Relaxed surfaces of Pd4GaAl3 (R3)

Miller indices refer to the conventional cell with roughly a = 6.9 Å, c = 8.4 Å. A slab's termination, or an adsorbate's site, needn't be the most stable one. Unless it was free, the lattice is the bulk crystal's, which may come from another functional.

A (10-11) slab (6 Al, 2 Ga and 8 Pd atoms), relaxed in r2SCAN with the first 8 atoms held:
16
Lattice="4.8726 0 0 -0.0017 4.8726 0 0 0 22.5893" pbc="T T F"
Pd 0.803 0.708 6.017
Al 1.717 3.083 6.042
Al 3.253 0.757 6.758
Pd 4.159 3.162 6.848
Pd 1.721 4.157 8.316
Al 0.762 1.674 8.356
Pd 3.145 1.722 9.327
Ga 4.112 4.113 9.284
Pd 0.721 0.746 10.772
Al 1.691 3.208 10.808
Al 3.17 0.776 11.691
Pd 4.18 3.18 11.701
Pd 1.727 4.146 13.2
Al 0.822 1.687 13.265
Pd 3.244 1.768 14.015
Ga 4.157 4.262 14.05

A (10-11) slab (6 Al, 2 Ga and 8 Pd atoms), relaxed in r2SCAN with the first 8 atoms held:
16
Lattice="4.8726 0 0 -0.0017 4.8726 0 0 0 22.5893" pbc="T T F"
Pd 3.232 1.737 6.037
Ga 4.146 4.239 6.003
Al 0.818 1.66 6.81
Pd 1.715 4.125 6.879
Pd 4.155 3.145 8.324
Al 3.185 0.762 8.373
Pd 0.719 0.719 9.327
Al 1.672 3.185 9.284
Pd 3.127 1.694 10.782
Ga 4.113 4.096 10.808
Al 0.719 1.662 11.699
Pd 1.727 4.128 11.701
Pd 4.144 3.144 13.226
Al 3.231 0.731 13.319
Pd 0.787 0.679 14.032
Al 1.702 3.061 14.004

A (10-11) slab with C added as an adsorbate (12 Al, 1 C, 4 Ga and 16 Pd atoms), relaxed in r2SCAN with the first 16 atoms held:
33
Lattice="4.8709 4.8726 0 -4.8744 4.8726 0 0 0 22.5893" pbc="T T F"
Pd -1.641 1.737 6.037
Ga -0.727 4.239 6.003
Ga 4.146 4.239 6.003
Pd -1.642 6.609 6.037
Al 0.818 1.66 6.81
Al 0.816 6.532 6.81
Pd -3.158 4.125 6.879
Pd 1.715 4.125 6.879
Pd -0.718 3.145 8.324
Pd -0.72 8.017 8.324
Al -1.69 5.634 8.373
Al 3.183 5.634 8.373
Pd 0.719 0.719 9.327
Al 1.672 3.185 9.284
Pd 0.717 5.592 9.327
Al 1.67 8.058 9.284
Ga -0.782 4.1 10.826
Pd -1.752 6.565 10.773
Pd 3.134 6.555 10.767
Ga -0.742 8.962 10.78
Al 0.694 1.685 11.706
Pd 1.732 4.136 11.676
Al 0.753 6.544 11.706
Pd -3.167 4.091 11.783
Al -1.598 5.792 13.211
Pd -0.739 8.081 13.201
Pd -0.768 3.13 13.287
Al 3.195 5.632 13.356
Al 1.677 3.09 14.014
Pd 0.756 5.436 14.037
Pd -4.106 5.628 14.021
C -2.378 4.372 14.21
Al 1.452 7.697 14.378

A (10-11) slab with C added as an adsorbate (12 Al, 1 C, 4 Ga and 16 Pd atoms), relaxed in r2SCAN with the first 16 atoms held:
33
Lattice="4.8709 4.8726 0 -4.8744 4.8726 0 0 0 22.5893" pbc="T T F"
Al 1.717 3.083 6.042
Pd -4.071 5.581 6.017
Pd 0.801 5.581 6.017
Al 1.716 7.956 6.042
Pd -0.713 3.162 6.848
Al -1.621 5.629 6.758
Al 3.252 5.629 6.758
Pd -0.715 8.034 6.848
Pd -3.151 4.157 8.316
Pd 1.721 4.157 8.316
Al 0.762 1.674 8.356
Al 0.761 6.546 8.356
Ga -0.761 4.113 9.284
Ga 4.112 4.113 9.284
Pd -1.729 6.595 9.327
Pd 3.143 6.595 9.327
Pd 0.716 0.758 10.758
Al 1.701 3.215 10.784
Pd 0.709 5.617 10.775
Al 1.66 8.067 10.809
Pd -0.699 3.176 11.68
Al -1.732 5.627 11.686
Al 3.185 5.644 11.702
Pd -0.736 8.087 11.79
Pd -3.186 4.138 13.212
Pd 1.718 4.095 13.201
Al 0.856 6.399 13.208
Al 0.767 1.65 13.266
Pd -1.648 1.875 14.029
Pd -1.703 6.556 14.01
Ga -0.746 4.234 14.074
C -0.029 7.861 14.065
Ga 3.887 4.524 14.584

A (10-11) slab (12 Al, 4 Ga and 16 Pd atoms), relaxed in r2SCAN with the first 16 atoms held:
32
Lattice="4.8709 4.8726 0 -4.8744 4.8726 0 0 0 22.5893" pbc="T T F"
Pd -1.641 1.737 6.037
Ga -0.727 4.239 6.003
Ga 4.146 4.239 6.003
Pd -1.642 6.609 6.037
Al 0.818 1.66 6.81
Al 0.816 6.532 6.81
Pd -3.158 4.125 6.879
Pd 1.715 4.125 6.879
Pd -0.718 3.145 8.324
Pd -0.72 8.017 8.324
Al -1.69 5.634 8.373
Al 3.183 5.634 8.373
Pd 0.719 0.719 9.327
Al 1.672 3.185 9.284
Pd 0.717 5.592 9.327
Al 1.67 8.058 9.284
Ga -0.759 4.103 10.801
Pd -1.749 6.572 10.787
Pd 3.124 6.573 10.786
Ga -0.761 8.974 10.802
Al 0.721 1.665 11.697
Pd -3.142 4.136 11.698
Pd 1.731 4.135 11.698
Al 0.72 6.536 11.698
Pd -0.72 3.148 13.219
Pd -0.723 8.017 13.223
Al -1.631 5.602 13.317
Al 3.24 5.604 13.315
Al 1.708 3.067 13.999
Pd -4.076 5.555 14.027
Pd 0.8 5.554 14.029
Al 1.708 7.94 13.997

A (10-11) slab with CH3 added as an adsorbate (12 Al, 1 C, 4 Ga, 3 H and 16 Pd atoms), relaxed in r2SCAN with the first 16 atoms held:
36
Lattice="4.8709 4.8726 0 -4.8744 4.8726 0 0 0 22.5893" pbc="T T F"
Pd -1.641 1.737 6.037
Ga -0.727 4.239 6.003
Ga 4.146 4.239 6.003
Pd -1.642 6.609 6.037
Al 0.818 1.66 6.81
Al 0.816 6.532 6.81
Pd -3.158 4.125 6.879
Pd 1.715 4.125 6.879
Pd -0.718 3.145 8.324
Pd -0.72 8.017 8.324
Al -1.69 5.634 8.373
Al 3.183 5.634 8.373
Pd 0.719 0.719 9.327
Al 1.672 3.185 9.284
Pd 0.717 5.592 9.327
Al 1.67 8.058 9.284
Ga -0.781 4.101 10.797
Pd -1.747 6.566 10.762
Pd 3.126 6.561 10.758
Ga -0.748 8.968 10.81
Al 0.72 1.652 11.694
Pd 1.723 4.128 11.676
Al 0.749 6.554 11.727
Pd -3.15 4.109 11.784
Pd -0.759 3.142 13.173
Pd -0.744 8.017 13.193
Al -1.666 5.626 13.287
Al 3.189 5.633 13.291
Al 1.676 3.08 13.987
Pd 0.748 5.518 14.002
Pd -4.133 5.61 14.014
Al 1.649 7.962 14.289
C -3.186 3.574 16.218
H -3.61 4.56 16.446
H -2.153 3.578 16.575
H 1.115 7.716 16.797

A (10-11) slab with CH3 added as an adsorbate (12 Al, 1 C, 4 Ga, 3 H and 16 Pd atoms), relaxed in r2SCAN with the first 16 atoms held:
36
Lattice="4.8709 4.8726 0 -4.8744 4.8726 0 0 0 22.5893" pbc="T T F"
Al 1.717 3.083 6.042
Pd -4.071 5.581 6.017
Pd 0.801 5.581 6.017
Al 1.716 7.956 6.042
Pd -0.713 3.162 6.848
Al -1.621 5.629 6.758
Al 3.252 5.629 6.758
Pd -0.715 8.034 6.848
Pd -3.151 4.157 8.316
Pd 1.721 4.157 8.316
Al 0.762 1.674 8.356
Al 0.761 6.546 8.356
Ga -0.761 4.113 9.284
Ga 4.112 4.113 9.284
Pd -1.729 6.595 9.327
Pd 3.143 6.595 9.327
Pd 0.713 5.618 10.75
Pd 0.716 0.742 10.759
Al -3.177 3.202 10.811
Al 1.664 3.195 10.798
Al -1.69 5.63 11.716
Al 3.16 5.646 11.677
Pd -0.703 8.048 11.677
Pd -0.709 3.194 11.778
Pd 1.688 4.146 13.146
Pd -3.171 4.146 13.178
Al 0.765 6.532 13.242
Al 0.785 1.67 13.251
Pd -1.702 1.708 13.988
Ga 4.119 4.245 14.034
Pd -1.68 6.666 13.987
Ga -0.799 4.228 14.287
C -0.606 3.853 16.239
H -1.009 2.872 16.504
H 0.453 3.879 16.494
H -1.143 4.615 16.805
